Relaxed surfaces of AsBO4 (I-4)

Miller indices refer to the conventional cell with roughly a = 4.5 Å, c = 6.8 Å. A slab's termination, or an adsorbate's site, needn't be the most stable one. Unless it was free, the lattice is the bulk crystal's, which may come from another functional.

A (100) slab (5 As, 5 B and 20 O atoms), relaxed in r2SCAN:
30
Lattice="4.486 0 0 0 6.8127 0 0 0 25.3232" pbc="T T F"
O 0.688 5.813 6.86
O 3.113 0.815 7.564
As 0.026 6.701 8.003
B 2.331 1.457 8.479
O 1.026 1.168 8.721
O 2.919 2.5 9.194
O 3.819 5.99 9.416
O 0.999 4.332 9.694
As 2.218 3.447 10.43
B 4.481 5.162 10.385
O 3.472 4.341 11.101
O 0.716 5.922 11.432
O 1.529 2.522 11.658
O 3.251 0.922 11.952
As 0 0.013 12.662
B 2.243 1.718 12.662
O 1.235 0.922 13.371
O 2.957 2.522 13.666
O 3.77 5.922 13.891
O 1.014 4.341 14.222
As 2.268 3.447 14.893
B 0.005 5.162 14.939
O 3.487 4.332 15.629
O 0.667 5.99 15.907
O 1.567 2.5 16.129
O 3.46 1.168 16.602
B 2.155 1.457 16.844
As 4.46 6.701 17.32
O 1.373 0.815 17.759
O 3.798 5.813 18.463

A (112) slab (5 As, 5 B and 20 O atoms), relaxed in r2SCAN with the first 12 atoms held:
30
Lattice="4.6546 0 0 0 6.3441 0 0 0 25.675" pbc="T T F"
O 2.417 1.798 11.583
O 0.055 5.971 11.771
O 4.421 3.545 12.08
O 1.909 4.547 12.129
As 2.824 3.172 12.471
B 0.497 4.758 12.471
O 0.256 4.97 13.904
O 2.548 2.799 14.092
O 2.26 0.373 14.402
O 4.402 1.375 14.45
As 0.662 0 14.792
B 2.99 1.586 14.792
O 2.003 1.783 6.802
O 4.011 3.6 7.43
As 2.408 3.01 7.74
O 1.505 4.508 7.704
B 0.198 4.433 8.096
O 4.378 5.145 9.182
O 2.249 2.796 9.451
O 1.949 0.361 9.768
O 4.095 1.415 9.832
B 2.665 1.615 10.145
As 0.35 0.049 10.162
O 2.761 1.756 16.214
O 0.331 5.778 16.363
O 2.212 4.416 16.702
B 0.851 4.518 16.72
O 0.07 3.454 17.004
As 3.061 3.004 17.343
O 2.771 2.645 18.865
